Relaxed crystal structures

TlAc3O6 (Cmc21), relaxed in HSE06:
{"group": "Cmc2_1", "cell": {"a": 9.813, "b": 12.327, "c": 6.027}, "sites": [["Tl", "4a", 0, 0.1838, 0], ["Ac", "4a", 0, 0.3966, 0.4338], ["Ac", "8b", 0.1969, 0.1076, 0.4759], ["O", "4a", 0, 0.0322, 0.1743], ["O", "4a", 0, 0.217, 0.6597], ["O", "8b", 0.159, 0.4872, 0.7072], ["O", "8b", 0.1585, 0.2638, 0.1945]]}

Sc3AlO6 (Cmc21), relaxed in HSE06:
{"group": "Cmc2_1", "cell": {"a": 8.257, "b": 10.393, "c": 5.055}, "sites": [["Sc", "4a", 0, 0.1003, 0], ["Sc", "8b", 0.1925, 0.396, 0.0546], ["Al", "4a", 0, 0.3025, 0.5857], ["O", "4a", 0, 0.2871, 0.2407], ["O", "4a", 0, 0.4567, 0.7319], ["O", "8b", 0.1592, 0.2301, 0.7631], ["O", "8b", 0.1618, 0.0224, 0.2772]]}

Sc3BO6 (Cmc21), relaxed in HSE06:
{"group": "Cmc2_1", "cell": {"a": 8.153, "b": 10.233, "c": 4.828}, "sites": [["Sc", "4a", 0, 0.1014, 0], ["Sc", "8b", 0.1909, 0.3927, 0.0571], ["B", "4a", 0, 0.3043, 0.6098], ["O", "4a", 0, 0.2958, 0.3029], ["O", "4a", 0, 0.4395, 0.7261], ["O", "8b", 0.1442, 0.2395, 0.744], ["O", "8b", 0.1618, 0.0198, 0.2808]]}

Lu3BO6 (Cmc21), relaxed in HSE06:
{"group": "Cmc2_1", "cell": {"a": 8.555, "b": 10.715, "c": 5.047}, "sites": [["Lu", "4a", 0, 0.1042, 0], ["Lu", "8b", 0.1907, 0.3914, 0.0492], ["B", "4a", 0, 0.3061, 0.6009], ["O", "4a", 0, 0.2953, 0.305], ["O", "4a", 0, 0.4375, 0.7066], ["O", "8b", 0.1395, 0.244, 0.7272], ["O", "8b", 0.1609, 0.0155, 0.2776]]}
